Relaxed structures: β-In0.25Ga1.75O3/β-Al0.25In0.25Ga1.5O3 on β-Al0.25In0.25Ga1.5O3(−201)

Each layer is strained to the substrate's lattice, and an alloy is one ordered cell. In a superlattice, the layers' middles were held while the interfaces relaxed.

A superlattice of the two layers (Al3Ga39In6O72), relaxed in r2SCAN:
120
Lattice="14.9272 0 0 0 3.07 0 5.8925 0 28.3872" pbc="T T T"
O 13.212 0 0.953
O 10.924 1.535 0.959
O 3.179 0 1.061
O 8.44 0 1.242
O 5.868 1.535 1.16
O 0.762 1.535 1.26
Ga 14.844 0 1.823
Ga 7.563 1.535 1.782
Ga 11.108 1.535 2.816
Ga 3.347 0 2.925
O 10.265 0 3.384
O 2.513 1.535 3.513
O 7.476 1.535 3.641
O 5.011 0 3.726
O 15.109 0 3.692
O 12.734 1.535 3.671
In 8.575 0 4.712
Ga 13.389 0 4.686
Al 1.107 1.535 4.707
Ga 5.689 1.535 4.703
O 1.746 0 5.679
O 14.391 1.535 5.684
O 6.649 0 5.778
O 9.34 1.535 5.879
O 11.91 0 5.96
O 4.23 1.535 5.978
Ga 3.383 0 6.539
Ga 11.034 1.535 6.5
Ga 14.584 1.535 7.539
Ga 6.82 0 7.642
O 13.738 0 8.101
O 5.986 1.535 8.226
O 3.656 0 8.406
O 8.485 0 8.438
O 10.947 1.535 8.356
O 16.21 1.535 8.387
In 12.052 0 9.416
Ga 16.864 0 9.402
Al 4.577 1.535 9.414
Ga 9.162 1.535 9.417
O 5.215 0 10.386
O 2.933 1.535 10.394
O 10.129 0 10.478
O 12.807 1.535 10.595
O 15.377 0 10.665
O 7.705 1.535 10.693
Ga 6.85 0 11.242
Ga 14.504 1.535 11.212
Ga 3.118 1.535 12.247
Ga 10.341 0 12.334
O 17.199 0 12.805
O 9.514 1.535 12.912
O 7.08 0 13.109
O 4.729 1.535 13.112
O 14.433 1.535 13.068
O 11.989 0 13.156
Ga 5.37 0 14.133
In 15.53 0 14.136
Ga 8.05 1.535 14.142
Ga 12.655 1.535 14.138
O 6.331 1.535 15.145
O 8.694 0 15.186
O 13.61 0 15.204
O 16.261 1.535 15.33
O 3.887 0 15.399
O 11.194 1.535 15.414
Ga 10.357 0 15.986
Ga 17.955 1.535 15.957
Ga 6.581 1.535 16.992
Ga 13.821 0 17.062
O 5.736 0 17.553
O 12.988 1.535 17.639
O 10.56 0 17.85
O 17.896 1.535 17.812
O 15.461 0 17.898
O 8.192 1.535 17.858
In 4.071 0 18.878
Ga 8.839 0 18.871
Ga 11.529 1.535 18.881
Ga 16.125 1.535 18.883
O 12.172 0 19.923
O 17.079 0 19.949
O 9.805 1.535 19.882
O 7.358 0 20.144
O 4.802 1.535 20.073
O 14.665 1.535 20.158
Ga 13.83 0 20.732
Ga 6.497 1.535 20.701
Ga 10.045 1.535 21.731
Ga 17.287 0 21.808
O 9.203 0 22.298
O 16.455 1.535 22.388
O 14.026 0 22.598
O 18.926 0 22.648
O 6.437 1.535 22.559
O 11.656 1.535 22.604
In 7.535 0 23.635
Ga 12.304 0 23.617
Ga 14.999 1.535 23.636
Ga 19.592 1.535 23.631
O 13.276 1.535 24.635
O 5.612 0 24.712
O 15.644 0 24.678
O 8.276 1.535 24.82
O 10.831 0 24.901
O 18.13 1.535 24.906
Ga 17.303 0 25.491
Ga 9.967 1.535 25.451
Ga 13.523 1.535 26.485
Ga 5.78 0 26.579
O 12.682 0 27.056
O 19.867 1.535 27.166
O 9.892 1.535 27.31
O 15.15 1.535 27.343
O 7.435 0 27.393
O 17.54 0 27.356
Ga 15.81 0 28.349
In 10.996 0 28.378
Ga 8.112 1.535 28.373
Al 18.467 1.535 28.371
